Relaxed structures: Ta(110) on NaF(001) (rock salt structure)

The metal film is strained to fit the substrate, and the learned potential PET-MAD placed it. DFT then relaxed the substrate's upper half and the film's two nearest planes, with the rest of the film rigid.

The substrate's slab alone (20 F and 20 Na atoms), relaxed in r2SCAN+rVV10:
40
Lattice="3.2319 3.2319 0 -9.6958 6.4639 0 0 0 28.0909" pbc="T T F"
F -1.614 1.613 5.5
Na -3.231 3.228 5.533
Na 0.001 3.228 5.533
F -4.846 4.845 5.5
F -1.614 4.845 5.5
Na -6.463 6.46 5.533
Na -3.231 6.46 5.533
F -8.078 8.077 5.5
F -4.846 8.077 5.5
Na -6.463 9.692 5.533
F 0 0 7.819
Na -1.616 1.616 7.819
Na 1.616 1.616 7.819
F -3.232 3.232 7.819
F 0 3.232 7.819
Na -4.848 4.848 7.819
Na -1.616 4.848 7.819
F -6.464 6.464 7.819
F -3.232 6.464 7.819
Na -4.848 8.08 7.819
Na 0 0 10.105
F -1.616 1.616 10.105
F 1.616 1.616 10.105
Na -3.232 3.232 10.105
Na 0 3.232 10.105
F -4.848 4.848 10.105
F -1.616 4.848 10.105
Na -6.464 6.464 10.105
Na -3.232 6.464 10.105
F -4.848 8.08 10.105
F 0 0.001 12.426
Na -1.616 1.617 12.388
Na 1.616 1.617 12.388
F -3.232 3.233 12.426
F 0 3.233 12.426
Na -4.848 4.849 12.388
Na -1.616 4.849 12.388
F -6.464 6.465 12.426
F -3.232 6.465 12.426
Na -4.848 8.081 12.388

The strained film alone (28 Ta atoms), relaxed in r2SCAN+rVV10:
28
Lattice="3.2319 3.2319 0 -9.6958 6.4639 0 0 0 28.0909" pbc="T T F"
Ta -3.219 2.296 14.687
Ta -0.448 2.758 14.687
Ta 2.322 3.22 14.687
Ta -5.527 4.605 14.687
Ta -2.757 5.066 14.687
Ta -7.836 6.913 14.687
Ta -5.066 7.375 14.687
Ta 0.704 1.603 16.962
Ta -4.375 3.45 16.962
Ta -1.604 3.911 16.962
Ta 1.166 4.373 16.962
Ta -6.683 5.758 16.962
Ta -3.913 6.22 16.962
Ta -6.221 8.529 16.962
Ta -3.22 2.295 19.291
Ta -0.45 2.757 19.291
Ta 2.32 3.219 19.291
Ta -5.529 4.604 19.291
Ta -2.759 5.066 19.291
Ta -7.837 6.912 19.291
Ta -5.067 7.374 19.291
Ta 0.704 1.603 21.621
Ta -4.375 3.45 21.621
Ta -1.604 3.911 21.621
Ta 1.166 4.373 21.621
Ta -6.683 5.758 21.621
Ta -3.913 6.22 21.621
Ta -6.221 8.528 21.621
